Relaxed structures: PdTa2S4Se2

In PdTa2S4Se2, a fraction x of the Ta atoms was replaced by Nb. Every composition used one cell of 9 atoms with 2 of these sites, and the atoms and the lattice relaxed.

PdTa2S4Se2 (C2/m), relaxed in rVV10 (our DFT code):
{"group": "C2/m", "cell": {"a": 12.293, "b": 3.338, "c": 10.104, "beta": 114.43}, "sites": [["Pd", "2a", 0, 0, 0], ["S", "4i", 0.1654, 0.5, 0.5462], ["S", "4i", 0.2111, 0, 0.1264], ["Se", "4i", 0.0028, 0, 0.2494], ["Ta", "4i", 0.1831, 0.5, 0.2947]]}

PdTa2S4Se2 (C2/m), relaxed in SCAN+rVV10 (VASP):
{"group": "C2/m", "cell": {"a": 12.29, "b": 3.294, "c": 10.005, "beta": 115.24}, "sites": [["Pd", "2a", 0, 0, 0], ["S", "4i", 0.1678, 0.5, 0.5457], ["S", "4i", 0.2084, 0, 0.127], ["Se", "4i", 0.0046, 0, 0.2472], ["Ta", "4i", 0.1821, 0.5, 0.2945]]}

PdTa2S4Se2 (C2/m), relaxed in HSE06+D3(BJ) (our DFT code):
{"group": "C2/m", "cell": {"a": 11.584, "b": 3.276, "c": 9.756, "beta": 113.4}, "sites": [["Pd", "2a", 0, 0, 0], ["S", "4i", 0.1608, 0.5, 0.5445], ["S", "4i", 0.216, 0, 0.124], ["Se", "4i", 0.0006, 0, 0.2498], ["Ta", "4i", 0.1857, 0.5, 0.2946]]}

PdTa2S4Se2 (C2/m), relaxed in rev-vdW-DF2 (CP2K):
{"group": "C2/m", "cell": {"a": 12.212, "b": 3.292, "c": 9.967, "beta": 114.57}, "sites": [["Pd", "2a", 0, 0, 0], ["S", "4i", 0.1662, 0.5, 0.5466], ["S", "4i", 0.211, 0, 0.1258], ["Se", "4i", 0.002, 0, 0.2508], ["Ta", "4i", 0.1818, 0.5, 0.2938]]}

PdTaNbS4Se2 (Cm), relaxed in rVV10 (our DFT code):
{"group": "Cm", "cell": {"a": 12.295, "b": 3.337, "c": 10.084, "beta": 114.44}, "sites": [["Nb", "2a", 0.1823, 0.5, 0.2932], ["Pd", "2a", 0.0006, 0, 0.0008], ["S", "2a", 0.1653, 0.5, 0.5467], ["S", "2a", 0.2114, 0, 0.1252], ["S", "2a", 0.2894, 0.5, 0.8742], ["S", "2a", 0.3346, 0, 0.4542], ["Se", "2a", 0.0018, 0, 0.2496], ["Se", "2a", 0.4974, 0.5, 0.7505], ["Ta", "2a", 0.3172, 0, 0.7055]]}

PdTaNbS4Se2 (Cm), relaxed in SCAN+rVV10 (VASP):
{"group": "Cm", "cell": {"a": 12.282, "b": 3.297, "c": 9.99, "beta": 115.25}, "sites": [["Nb", "2a", 0.3188, 0, 0.707], ["Pd", "2a", 0.4993, 0.5, 0.9992], ["S", "2a", 0.1675, 0.5, 0.545], ["S", "2a", 0.2079, 0, 0.1265], ["S", "2a", 0.2911, 0.5, 0.8742], ["S", "2a", 0.3324, 0, 0.4537], ["Se", "2a", 0.0042, 0, 0.2471], ["Se", "2a", 0.497, 0.5, 0.7531], ["Ta", "2a", 0.1819, 0.5, 0.2942]]}

PdTaNbS4Se2 (Cm), relaxed in HSE06+D3(BJ) (our DFT code):
{"group": "Cm", "cell": {"a": 11.616, "b": 3.262, "c": 9.732, "beta": 113.56}, "sites": [["Nb", "2a", 0.1845, 0.5, 0.2928], ["Pd", "2a", 0.0006, 0, 0.0008], ["S", "2a", 0.1608, 0.5, 0.5444], ["S", "2a", 0.2162, 0, 0.1232], ["S", "2a", 0.2846, 0.5, 0.8769], ["S", "2a", 0.3385, 0, 0.4554], ["Se", "2a", 0, 0, 0.7503], ["Se", "2a", 0.4998, 0.5, 0.2502], ["Ta", "2a", 0.3151, 0, 0.7059]]}

PdTaNbS4Se2 (Cm), relaxed in rev-vdW-DF2 (CP2K):
{"group": "Cm", "cell": {"a": 12.206, "b": 3.294, "c": 9.954, "beta": 114.58}, "sites": [["Nb", "2a", 0.181, 0.5, 0.2923], ["Pd", "2a", 0.0005, 0, 0.0007], ["S", "2a", 0.1663, 0.5, 0.5473], ["S", "2a", 0.2114, 0, 0.1243], ["S", "2a", 0.2892, 0.5, 0.8747], ["S", "2a", 0.334, 0, 0.4542], ["Se", "2a", 0.0007, 0, 0.2507], ["Se", "2a", 0.4982, 0.5, 0.7492], ["Ta", "2a", 0.3185, 0, 0.7065]]}

PdNb2S4Se2 (C2/m), relaxed in SCAN+rVV10 (VASP):
{"group": "C2/m", "cell": {"a": 12.285, "b": 3.3, "c": 9.944, "beta": 115.03}, "sites": [["Nb", "4i", 0.1808, 0.5, 0.2924], ["Pd", "2a", 0, 0, 0], ["S", "4i", 0.1678, 0.5, 0.5466], ["S", "4i", 0.2077, 0, 0.1237], ["Se", "4i", 0.003, 0, 0.2478]]}

PdNb2S4Se2 (C2/m), relaxed in rev-vdW-DF2 (CP2K):
{"group": "C2/m", "cell": {"a": 12.197, "b": 3.297, "c": 9.942, "beta": 114.59}, "sites": [["Nb", "4i", 0.1807, 0.5, 0.2919], ["Pd", "2a", 0, 0, 0], ["S", "4i", 0.1661, 0.5, 0.5466], ["S", "4i", 0.2112, 0, 0.1238], ["Se", "4i", 0.0005, 0, 0.2507]]}
